Relaxed crystal structures

TlAlV2O8 (C2/m), relaxed in r2SCAN:
{"group": "C2/m", "cell": {"a": 8.366, "b": 5.608, "c": 6.436, "beta": 90.09}, "sites": [["Tl", "2a", 0, 0, 0], ["Al", "2c", 0, 0, 0.5], ["V", "4i", 0.3582, 0, 0.2691], ["O", "4i", 0.2213, 0, 0.4533], ["O", "4i", 0.2666, 0, 0.0393], ["O", "8j", 0.0254, 0.2359, 0.7135]]}

GaAlV2O8 (Cm), relaxed in r2SCAN:
{"group": "Cm", "cell": {"a": 11.832, "b": 3.613, "c": 6.465, "beta": 107.66}, "sites": [["Al", "2a", 0.197, 0, 0.297], ["Ga", "2a", 0.7922, 0, 0.6715], ["V", "2a", 0.095, 0, 0.7252], ["V", "2a", 0.8936, 0, 0.2502], ["O", "2a", 0.1329, 0, -0.0087], ["O", "2a", 0.8548, 0, 0.984], ["O", "2a", 0.2476, 0, 0.6254], ["O", "2a", 0.7305, 0, 0.3276], ["O", "2a", 0.0438, 0, 0.3261], ["O", "2a", 0.9444, 0, 0.6325], ["O", "2a", 0.3595, 0, 0.2905], ["O", "2a", 0.6221, 0, 0.6847]]}

CoAlV2O8 (Cm), relaxed in r2SCAN:
{"group": "Cm", "cell": {"a": 11.616, "b": 3.641, "c": 6.304, "beta": 107.9}, "sites": [["Al", "2a", 0.197, 0, 0.297], ["Co", "2a", 0.7847, 0, 0.6574], ["V", "2a", 0.0927, 0, 0.7131], ["V", "2a", 0.889, 0, 0.238], ["O", "2a", 0.1329, 0, 0.9865], ["O", "2a", 0.8454, 0, 0.9648], ["O", "2a", 0.2489, 0, 0.6204], ["O", "2a", 0.7277, 0, 0.3358], ["O", "2a", 0.0419, 0, 0.3189], ["O", "2a", 0.9391, 0, 0.6265], ["O", "2a", 0.3567, 0, 0.2798], ["O", "2a", 0.6242, 0, 0.6679]]}

AlRhV2O8 (Cm), relaxed in r2SCAN:
{"group": "Cm", "cell": {"a": 11.799, "b": 3.742, "c": 6.407, "beta": 107.68}, "sites": [["Al", "2a", 0.197, 0, 0.297], ["Rh", "2a", 0.7852, 0, 0.6707], ["V", "2a", 0.0942, 0, 0.7221], ["V", "2a", 0.8922, 0, 0.2574], ["O", "2a", 0.1347, 0, 0.9921], ["O", "2a", 0.8464, 0, 0.9894], ["O", "2a", 0.2434, 0, 0.6206], ["O", "2a", 0.7268, 0, 0.3366], ["O", "2a", 0.0431, 0, 0.3251], ["O", "2a", 0.9439, 0, 0.6328], ["O", "2a", 0.3572, 0, 0.2955], ["O", "2a", 0.6178, 0, 0.6789]]}

CoAlV2O8 (Cm), relaxed in PBE:
{"group": "Cm", "cell": {"a": 11.724, "b": 3.667, "c": 6.402, "beta": 107.85}, "sites": [["Al", "2a", 0.197, 0, 0.297], ["Co", "2a", 0.7858, 0, 0.6584], ["V", "2a", 0.0928, 0, 0.7162], ["V", "2a", 0.8887, 0, 0.2331], ["O", "2a", 0.1329, 0, 0.9872], ["O", "2a", 0.845, 0, 0.9618], ["O", "2a", 0.2475, 0, 0.6179], ["O", "2a", 0.7285, 0, 0.3378], ["O", "2a", 0.0407, 0, 0.3135], ["O", "2a", 0.9398, 0, 0.6295], ["O", "2a", 0.3558, 0, 0.2761], ["O", "2a", 0.6248, 0, 0.6688]]}

CoAlV2O8 (C2/m), no spin, relaxed in r2SCAN:
{"group": "C2/m", "cell": {"a": 6.459, "b": 6.075, "c": 5.733, "beta": 90.24}, "sites": [["Co", "2a", 0, 0, 0], ["Al", "2c", 0, 0, 0.5], ["V", "4i", 0.4498, 0, 0.2496], ["O", "4i", 0.2962, 0, 0.0066], ["O", "4i", 0.3017, 0, 0.4932], ["O", "8j", 0.0005, 0.2002, 0.7479]]}

CoAlV2O8 (P2), relaxed in r2SCAN:
{"group": "P2", "cell": {"a": 4.308, "b": 5.345, "c": 4.705, "beta": 89.71}, "sites": [["V", "1a", 0, 0.19, 0], ["V", "1b", 0, 0.8446, 0.5], ["Co", "1c", 0.5, 0.6652, 0], ["Al", "1d", 0.5, 0.3629, 0.5], ["O", "2e", 0.2314, 0.9035, 0.174], ["O", "2e", 0.7728, 0.1418, 0.3244], ["O", "2e", 0.2661, 0.4035, 0.1656], ["O", "2e", 0.7323, 0.6415, 0.3365]]}

GaAlV2O8 (P2), relaxed in r2SCAN:
{"group": "P2", "cell": {"a": 4.391, "b": 5.411, "c": 4.727, "beta": 90.24}, "sites": [["V", "1a", 0, 0.19, 0], ["V", "1b", 0, 0.8338, 0.5], ["Ga", "1c", 0.5, 0.6814, 0], ["Al", "1d", 0.5, 0.3424, 0.5], ["O", "2e", 0.2205, 0.8973, 0.1804], ["O", "2e", 0.7705, 0.1284, 0.3207], ["O", "2e", 0.2648, 0.3847, 0.1657], ["O", "2e", 0.7363, 0.6272, 0.3482]]}

LiAlMo2O8 (P2), relaxed in r2SCAN:
{"group": "P2", "cell": {"a": 4.54, "b": 5.609, "c": 4.8, "beta": 89.48}, "sites": [["Mo", "1a", 0, 0.185, 0], ["Mo", "1b", 0, 0.8023, 0.5], ["Li", "1c", 0.5, 0.683, 0], ["Al", "1d", 0.5, 0.3382, 0.5], ["O", "2e", 0.2036, 0.8928, 0.1842], ["O", "2e", 0.7573, 0.1205, 0.3215], ["O", "2e", 0.2619, 0.3656, 0.176], ["O", "2e", 0.7366, 0.6034, 0.3554]]}

CoAlV2O8 (Cm), no spin, relaxed in r2SCAN:
{"group": "Cm", "cell": {"a": 11.281, "b": 3.656, "c": 6.397, "beta": 105.26}, "sites": [["V", "2a", 0.195, 0, 0.265], ["V", "2a", 0.8177, 0, 0.7709], ["Al", "2a", 0.1115, 0, 0.7035], ["Co", "2a", 0.9026, 0, 0.3351], ["O", "2a", 0.1294, 0, 1.0059], ["O", "2a", 0.88, 0, 0.0307], ["O", "2a", 0.2814, 0, 0.7135], ["O", "2a", 0.7352, 0, 0.3276], ["O", "2a", 0.0743, 0, 0.3924], ["O", "2a", 0.9402, 0, 0.6385], ["O", "2a", 0.3664, 0, 0.3156], ["O", "2a", 0.6452, 0, 0.7198]]}

CoAlV2O8 (Cm), relaxed in r2SCAN:
{"group": "Cm", "cell": {"a": 11.281, "b": 3.656, "c": 6.397, "beta": 105.26}, "sites": [["V", "2a", 0.195, 0, 0.265], ["V", "2a", 0.8177, 0, 0.7709], ["Al", "2a", 0.1115, 0, 0.7036], ["Co", "2a", 0.9026, 0, 0.3351], ["O", "2a", 0.1294, 0, 0.0059], ["O", "2a", 0.88, 0, 0.0307], ["O", "2a", 0.2814, 0, 0.7135], ["O", "2a", 0.7352, 0, 0.3276], ["O", "2a", 0.0743, 0, 0.3924], ["O", "2a", 0.9402, 0, 0.6385], ["O", "2a", 0.3664, 0, 0.3155], ["O", "2a", 0.6452, 0, 0.7198]]}

GaAlV2O8 (Cm), relaxed in PBE:
{"group": "Cm", "cell": {"a": 11.648, "b": 3.631, "c": 6.701, "beta": 104.25}, "sites": [["V", "2a", 0.195, 0, 0.262], ["V", "2a", 0.8294, 0, 0.7739], ["Al", "2a", 0.1204, 0, 0.712], ["Ga", "2a", 0.913, 0, 0.3367], ["O", "2a", 0.1341, 0, 0.0147], ["O", "2a", 0.8913, 0, 0.0187], ["O", "2a", 0.2881, 0, 0.7188], ["O", "2a", 0.7321, 0, 0.3196], ["O", "2a", 0.0833, 0, 0.4036], ["O", "2a", 0.951, 0, 0.6539], ["O", "2a", 0.3661, 0, 0.3086], ["O", "2a", 0.6554, 0, 0.7297]]}

CoAlV2O8 (Pm), relaxed in PBE:
{"group": "Pm", "cell": {"a": 3.845, "b": 3.685, "c": 8.909, "beta": 89.85}, "sites": [["V", "1a", 0.07, 0, 0], ["Al", "1b", -0.0263, 0.5, 0.2513], ["V", "1b", 0.4254, 0.5, 0.5019], ["Co", "1a", 0.5034, 0, 0.7556], ["O", "1b", 0.0103, 0.5, 0.0391], ["O", "1a", 0.5085, 0, 0.9697], ["O", "1a", 0.4917, 0, 0.5447], ["O", "1b", -0.0143, 0.5, 0.4696], ["O", "1a", -0.0108, 0, 0.2111], ["O", "1a", -0.013, 0, 0.7993], ["O", "1b", 0.4866, 0.5, 0.2998], ["O", "1b", 0.4759, 0.5, 0.7123]]}

GaAlW2O8 (Cm), relaxed in r2SCAN:
{"group": "Cm", "cell": {"a": 9.179, "b": 5.782, "c": 4.599, "beta": 92.32}, "sites": [["W", "4b", 0, 0.2272, 0], ["Al", "2a", 0.2618, 0, 0.4886], ["Ga", "2a", 0.7371, 0, 0.5113], ["O", "4b", 0.1499, 0.2366, 0.2997], ["O", "4b", 0.8524, 0.2542, 0.7004], ["O", "2a", 0.1137, 0, 0.7778], ["O", "2a", 0.886, 0, 0.2159], ["O", "2a", 0.406, 0, 0.203], ["O", "2a", 0.5976, 0, 0.8125]]}
